Relaxed surfaces of ScHo3Te8Li4 (P3m1)

Miller indices refer to the conventional cell with roughly a = 8.6 Å, c = 7.2 Å. A slab's termination, or an adsorbate's site, needn't be the most stable one. Unless it was free, the lattice is the bulk crystal's, which may come from another functional.

A (0001) slab (12 Ho, 16 Li, 4 Sc and 32 Te atoms), relaxed in r2SCAN+rVV10 with the first 32 atoms held:
64
Lattice="8.6307 0 0 0 14.9487 0 0 0 30.1873" pbc="T T F"
Te 0 2.408 12.384
Te 2.23 6.27 12.384
Te 6.401 6.27 12.384
Te 4.315 9.882 12.384
Te 2.085 13.745 12.384
Te 6.545 13.745 12.384
Te 4.315 2.491 12.451
Te 0 9.966 12.451
Li 0 2.484 15.094
Li 2.164 6.232 15.094
Li 6.467 6.232 15.094
Li 4.315 9.958 15.094
Li 2.151 13.707 15.094
Li 6.479 13.707 15.094
Li 4.315 2.491 15.167
Li 0 9.966 15.167
Te 0 4.983 16.333
Te 4.315 12.457 16.333
Te 2.115 1.221 16.38
Te 6.515 1.221 16.38
Te 4.315 5.032 16.38
Te 2.2 8.696 16.38
Te 6.431 8.696 16.38
Te 0 12.506 16.38
Sc 0 0 18.202
Ho 4.315 0.004 18.196
Ho 2.161 3.735 18.196
Ho 6.47 3.735 18.196
Ho 0 7.478 18.196
Sc 4.315 7.474 18.202
Ho 2.155 11.21 18.196
Ho 6.476 11.21 18.196
Li 4.315 9.893 7.993
Li 2.154 13.748 8.017
Li 6.477 13.748 8.017
Li 4.315 2.574 8.064
Li 0 9.872 8.057
Te 2.097 1.24 8.944
Te 6.534 1.24 8.944
Te 0 4.979 8.947
Te 4.315 12.441 8.878
Te 0 12.466 8.91
Te 4.315 5.078 8.964
Te 2.197 8.675 8.962
Te 6.434 8.675 8.962
Ho 2.133 3.795 10.69
Ho 6.498 3.795 10.69
Ho 0 7.37 10.704
Sc 4.315 7.383 10.724
Sc 0 0.081 10.799
Ho 4.315 0.075 10.794
Ho 2.153 11.168 10.807
Ho 6.477 11.168 10.807
Te 4.315 2.492 19.847
Te 0 2.404 19.859
Te 2.23 6.264 19.859
Te 6.4 6.264 19.859
Te 4.315 9.934 19.925
Te 2.084 13.708 19.866
Te 6.547 13.708 19.866
Te 0 9.995 19.991
Li 2.158 8.665 20.927
Li 6.472 8.665 20.927
Li 0 0.019 21.238

A (11-20) slab (9 Ho, 12 Li, 3 Sc and 24 Te atoms), relaxed in r2SCAN+rVV10:
48
Lattice="7.4237 0 0 0 14.9487 0 0 0 28.2922" pbc="T T F"
Ho 1.085 13.351 7.252
Te 1.532 1.131 7.625
Te 5.717 13.624 7.682
Li 4.13 0.821 8.265
Te 1.476 5.019 9.494
Te 5.864 9.78 9.692
Li 4.58 12.217 9.738
Sc 7.357 0.139 9.907
Te 5.614 2.411 9.869
Te 1.804 12.572 9.888
Ho 0.078 7.427 10.225
Li 3.912 4.491 10.457
Ho 0.102 3.711 11.844
Te 1.725 1.204 11.906
Li 4.524 8.754 11.852
Ho 0.056 11.147 11.934
Li 4.453 1.166 12.024
Te 5.707 13.635 11.954
Te 5.62 6.186 12.095
Te 1.806 8.663 12.171
Te 5.726 2.458 14.146
Li 4.357 4.825 14.146
Te 1.666 4.989 14.146
Sc 0.099 7.406 14.146
Te 5.726 9.849 14.146
Te 1.75 12.374 14.146
Li 4.459 12.372 14.146
Ho 0.121 14.899 14.146
Te 1.806 8.663 16.121
Te 5.62 6.186 16.197
Li 4.453 1.166 16.268
Te 5.707 13.635 16.338
Te 1.725 1.204 16.386
Ho 0.102 3.711 16.449
Li 4.524 8.754 16.44
Ho 0.056 11.147 16.358
Li 3.912 4.491 17.835
Ho 0.078 7.427 18.067
Sc 7.357 0.139 18.385
Te 5.614 2.411 18.423
Te 1.804 12.572 18.405
Te 5.864 9.78 18.6
Li 4.58 12.217 18.554
Te 1.476 5.019 18.798
Li 4.13 0.821 20.027
Te 5.717 13.624 20.61
Te 1.532 1.131 20.667
Ho 1.085 13.351 21.041

A (11-20) slab (15 Ho, 20 Li, 5 Sc and 40 Te atoms), relaxed in r2SCAN+rVV10 with the first 24 atoms held:
80
Lattice="7.4237 0 0 0 14.9487 0 0 0 36.9229" pbc="T T F"
Te 1.72 8.678 16.231
Li 4.43 1.242 16.31
Ho 0.108 3.739 16.307
Te 5.716 6.253 16.261
Li 4.43 8.716 16.297
Ho 0.108 11.213 16.301
Te 5.716 13.727 16.346
Te 1.72 1.204 16.376
Sc 0.114 0 18.461
Te 5.716 2.443 18.461
Te 1.787 4.983 18.461
Li 4.503 4.983 18.461
Ho 0.108 7.471 18.461
Te 5.669 9.966 18.461
Te 1.72 12.541 18.461
Li 4.43 12.465 18.461
Te 1.72 1.204 20.547
Li 4.43 1.242 20.613
Ho 0.108 3.739 20.616
Li 4.43 8.716 20.625
Ho 0.108 11.213 20.622
Te 5.716 13.727 20.577
Te 5.716 6.253 20.661
Te 1.72 8.678 20.691
Ho 1.043 13.405 7.241
Te 1.489 1.185 7.617
Te 5.677 13.675 7.685
Li 4.08 0.869 8.263
Te 1.427 5.072 9.486
Te 5.832 9.817 9.699
Li 4.553 12.257 9.744
Sc 7.312 0.195 9.898
Te 5.55 2.457 9.875
Te 1.774 12.624 9.874
Ho 0.035 7.465 10.278
Li 3.819 4.516 10.573
Ho 0.051 3.768 11.818
Te 1.685 1.264 11.888
Li 4.491 8.799 11.863
Ho 0.034 11.188 11.916
Li 4.415 1.191 12.013
Te 5.68 13.677 11.952
Te 5.573 6.23 12.148
Te 1.781 8.715 12.201
Ho 0.102 -0.001 14.136
Te 5.681 2.493 14.145
Te 1.667 5.047 14.081
Te 1.751 12.439 14.103
Sc 0.087 7.465 14.229
Te 5.711 9.911 14.151
Li 4.462 12.437 14.172
Li 4.353 4.904 14.291
Li 4.353 4.904 22.632
Sc 0.087 7.465 22.694
Ho 0.102 -0.001 22.787
Te 5.681 2.493 22.777
Te 1.667 5.047 22.842
Te 5.711 9.911 22.772
Te 1.751 12.439 22.82
Li 4.462 12.437 22.751
Te 1.781 8.715 24.722
Te 5.573 6.23 24.775
Li 4.415 1.191 24.909
Te 1.685 1.264 25.034
Ho 0.034 11.188 25.007
Te 5.68 13.677 24.971
Ho 0.051 3.768 25.105
Li 4.491 8.799 25.06
Li 3.819 4.516 26.35
Ho 0.035 7.465 26.645
Sc 7.312 0.195 27.025
Te 5.55 2.457 27.048
Te 1.774 12.624 27.049
Te 5.832 9.817 27.224
Li 4.553 12.257 27.179
Te 1.427 5.072 27.436
Li 4.08 0.869 28.66
Te 5.677 13.675 29.238
Te 1.489 1.185 29.305
Ho 1.043 13.405 29.682
